Relaxed structures: Fm-3m HfC(100) on Pmc21 ScAlN2(010) [wurtzite (10-10)]

3 cells of HfC(100) on 2 of ScAlN2(010), with [011] along [100]; the film is strained by +1.4% and +0.4% in the plane and −0.1% along its normal. The learned potential PET-MAD placed the film on the substrate, for up to three pairs of terminations. DFT then relaxed up to 6 Å on each side of the interface, with the rest of the substrate held and the rest of the film rigid, and the same atoms of each slab alone.

The interface (16 Al, 15 C, 15 Hf, 32 N and 16 Sc atoms), relaxed in r2SCAN+rVV10:
94
Lattice="3.3217 0 0 0 9.8678 0 0 0 46.08" pbc="T T F"
N 3.315 2.862 6.537
Sc 3.316 4.903 6.511
N 3.315 7.796 6.537
Sc 3.316 9.837 6.511
Al 1.654 2.433 7.373
Al 1.654 7.367 7.373
N 1.654 0.511 7.518
N 1.654 5.445 7.518
N 1.655 2.97 9.188
N 1.655 7.904 9.188
Al 1.656 4.844 9.308
Al 1.656 9.778 9.308
N 3.317 0.309 10.213
N 3.317 5.243 10.213
Sc 3.318 2.473 10.26
Sc 3.318 7.407 10.26
Sc 0 0.003 12.329
Sc 0 4.937 12.329
N 0 2.775 12.377
N 0 7.709 12.377
Al 1.661 2.375 13.304
Al 1.661 7.309 13.304
N 1.661 0.497 13.423
N 1.661 5.431 13.423
N 1.661 2.964 15.075
N 1.661 7.898 15.075
Al 1.661 4.842 15.194
Al 1.661 9.776 15.194
N 0 0.308 16.122
N 0 5.242 16.122
Sc 0 2.47 16.169
Sc 0 7.404 16.169
Sc 0 0.003 18.245
Sc 0 4.937 18.245
N 0 2.775 18.293
N 0 7.709 18.293
Al 1.661 2.375 19.22
Al 1.661 7.309 19.22
N 1.661 0.497 19.339
N 1.661 5.431 19.339
N 1.661 2.964 20.991
N 1.661 7.898 20.991
Al 1.661 4.842 21.11
Al 1.661 9.776 21.11
N 0 0.308 22.037
N 0 5.242 22.037
Sc 0 2.47 22.085
Sc 0 7.404 22.085
Sc 3.301 0.017 24.15
N 3.315 2.798 24.215
Sc 3.294 4.93 24.174
N 3.306 7.691 24.164
Al 1.646 7.245 25.052
N 1.637 0.567 25.223
Al 1.659 2.452 25.154
N 1.627 5.369 25.296
N 1.67 7.913 26.738
Al 1.636 9.736 26.933
N 1.7 2.966 26.996
Al 1.601 4.919 27.181
Sc 0.047 7.585 27.841
N 3.266 0.128 27.913
Sc 0.081 2.215 27.96
N 3.227 5.497 28.038
C 1.265 7.847 30.154
Hf 2.965 9.591 30.221
C 1.25 1.399 30.348
Hf 2.923 6.071 30.289
C 1.27 4.51 30.533
Hf 2.884 2.972 30.672
Hf 1.258 7.873 32.601
C 2.925 9.508 32.617
Hf 1.25 1.247 32.716
C 2.921 6.246 32.671
C 2.908 2.927 32.769
Hf 1.25 4.641 32.754
C 1.255 1.298 35.006
Hf 2.916 2.943 35.006
C 1.255 4.587 35.006
Hf 2.916 6.232 35.006
C 1.255 7.877 35.006
Hf 2.916 9.521 35.006
Hf 1.256 1.299 37.279
C 2.914 2.941 37.33
Hf 1.256 4.588 37.279
C 2.914 6.23 37.33
Hf 1.256 7.878 37.279
C 2.914 9.519 37.33
Hf 2.916 2.943 39.529
Hf 2.916 6.232 39.529
Hf 2.916 9.521 39.529
C 1.254 1.295 39.606
C 1.254 4.585 39.606
C 1.254 7.874 39.606

The strained slab of Fm-3m HfC(100) alone (15 C and 15 Hf atoms), relaxed in r2SCAN+rVV10:
30
Lattice="3.3217 0 0 0 9.8678 0 0 0 22.4" pbc="T T F"
C 1.225 1.288 6.598
C 1.225 4.577 6.598
C 1.225 7.866 6.598
Hf 2.887 2.934 6.665
Hf 2.887 6.223 6.665
Hf 2.887 9.512 6.665
Hf 1.226 1.289 8.902
C 2.886 2.933 8.883
Hf 1.226 4.578 8.902
C 2.886 6.222 8.883
Hf 1.226 7.867 8.902
C 2.886 9.512 8.883
C 1.226 1.289 11.201
Hf 2.887 2.933 11.201
C 1.226 4.578 11.201
Hf 2.887 6.223 11.201
C 1.226 7.867 11.201
Hf 2.887 9.512 11.201
Hf 1.227 1.29 13.473
C 2.885 2.931 13.525
Hf 1.227 4.579 13.473
C 2.885 6.22 13.525
Hf 1.227 7.868 13.473
C 2.885 9.51 13.525
Hf 2.886 2.933 15.723
Hf 2.886 6.223 15.723
Hf 2.886 9.512 15.723
C 1.224 1.286 15.8
C 1.224 4.575 15.8
C 1.224 7.864 15.8
